Relaxed surfaces of TiGe3O8 (Cmmm)

Miller indices refer to the conventional cell with roughly a = 6.3 Å, b = 6.3 Å, c = 5.8 Å. A slab's termination, or an adsorbate's site, needn't be the most stable one. Unless it was free, the lattice is the bulk crystal's, which may come from another functional.

A (010) slab (12 Ge, 32 O and 4 Ti atoms), relaxed in r2SCAN:
48
Lattice="5.7964 0 0 0 6.3208 0 0 0 26.6099" pbc="T T F"
O 1.515 0 7.285
O 4.281 0 7.285
Ti 0 0 8.226
O 0 2.007 8.443
O 2.898 1.99 8.435
O 0 4.314 8.443
O 2.898 4.33 8.435
Ge 2.898 0 8.464
Ge 1.45 3.16 8.755
Ge 4.347 3.16 8.755
O 1.49 0 9.752
O 4.307 0 9.752
O 1.474 3.16 10.54
O 4.322 3.16 10.54
Ge 1.462 0 11.571
Ge 4.334 0 11.571
O 0 1.203 11.725
O 2.898 1.24 11.709
O 0 5.118 11.725
O 2.898 5.081 11.709
Ge 2.898 3.16 11.772
Ti 0 3.16 11.936
O 1.509 3.16 13.017
O 4.287 3.16 13.017
O 1.509 0 13.593
O 4.287 0 13.593
Ti 0 0 14.673
Ge 2.898 0 14.838
O 2.898 1.921 14.901
O 0 1.957 14.884
O 0 4.364 14.884
O 2.898 4.4 14.901
Ge 1.462 3.16 15.039
Ge 4.334 3.16 15.039
O 1.474 0 16.07
O 4.322 0 16.07
O 1.49 3.16 16.858
O 4.307 3.16 16.858
Ge 1.45 0 17.855
Ge 4.347 0 17.855
Ge 2.898 3.16 18.145
O 0 1.153 18.167
O 2.898 1.17 18.175
O 0 5.168 18.167
O 2.898 5.151 18.175
Ti 0 3.16 18.384
O 1.515 3.16 19.325
O 4.281 3.16 19.325

A (110) slab (9 Ge, 24 O and 3 Ti atoms), relaxed in r2SCAN with the first 15 atoms held:
36
Lattice="4.4577 0 0 0 5.7964 0 0 0 27.5929" pbc="T T F"
O 3.584 1.485 11.328
O 3.584 4.311 11.328
O 1.392 0 11.834
O 1.366 2.898 11.808
Ge 2.241 1.461 12.678
Ge 2.241 4.335 12.678
O 3.089 0 13.522
O 3.115 2.898 13.548
O 0.898 1.485 14.028
O 0.898 4.311 14.028
Ti 0.024 0 14.907
Ge 0.024 2.898 14.907
O 3.607 1.485 15.785
O 3.607 4.311 15.785
O 1.39 2.898 16.265
O 1.656 2.898 7.24
O 1.566 0 7.269
Ge 2.125 1.45 8.223
Ge 2.125 4.346 8.223
O 3.193 0 8.991
O 3.23 2.898 9.028
O 0.926 1.48 9.601
O 0.926 4.316 9.601
Ge 0.008 2.898 10.435
Ti 4.424 0 10.463
O 1.429 0 16.299
Ge 2.259 1.461 17.139
Ge 2.259 4.336 17.139
O 3.213 2.898 17.939
O 3.175 0 17.977
O 1.084 1.49 18.556
O 1.084 4.306 18.556
Ge 0.032 2.898 19.242
Ti 4.357 0 19.426
O 3.928 1.522 20.298
O 3.928 4.274 20.298

A (100) slab (12 Ge, 32 O and 4 Ti atoms), relaxed in r2SCAN:
48
Lattice="5.7964 0 0 0 6.2873 0 0 0 26.6489" pbc="T T F"
O 2.898 0 7.249
O 0 0 7.284
Ge 1.472 0 8.321
Ge 4.324 0 8.321
O 1.501 1.962 8.453
O 4.296 1.962 8.453
O 1.501 4.325 8.453
O 4.296 4.325 8.453
Ti 0 3.144 8.756
Ge 2.898 3.144 8.782
O 0 0 9.712
O 2.898 0 9.74
O 0 3.144 10.564
O 2.898 3.144 10.589
Ti 0 0 11.557
Ge 2.898 0 11.599
O 1.48 1.252 11.72
O 4.317 1.252 11.72
O 1.48 5.036 11.72
O 4.317 5.036 11.72
Ge 1.465 3.144 11.871
Ge 4.331 3.144 11.871
O 0 3.144 12.979
O 2.898 3.144 13.053
O 2.898 0 13.596
O 0 0 13.669
Ge 1.465 0 14.778
Ge 4.331 0 14.778
O 1.48 1.892 14.929
O 4.317 1.892 14.929
O 1.48 4.395 14.929
O 4.317 4.395 14.929
Ge 2.898 3.144 15.05
Ti 0 3.144 15.092
O 0 0 16.085
O 2.898 0 16.06
O 0 3.144 16.937
O 2.898 3.144 16.909
Ti 0 0 17.893
Ge 2.898 0 17.867
O 1.501 1.182 18.196
O 4.296 1.182 18.196
O 1.501 5.106 18.196
O 4.296 5.106 18.196
Ge 1.472 3.144 18.328
Ge 4.324 3.144 18.328
O 0 3.144 19.365
O 2.898 3.144 19.4
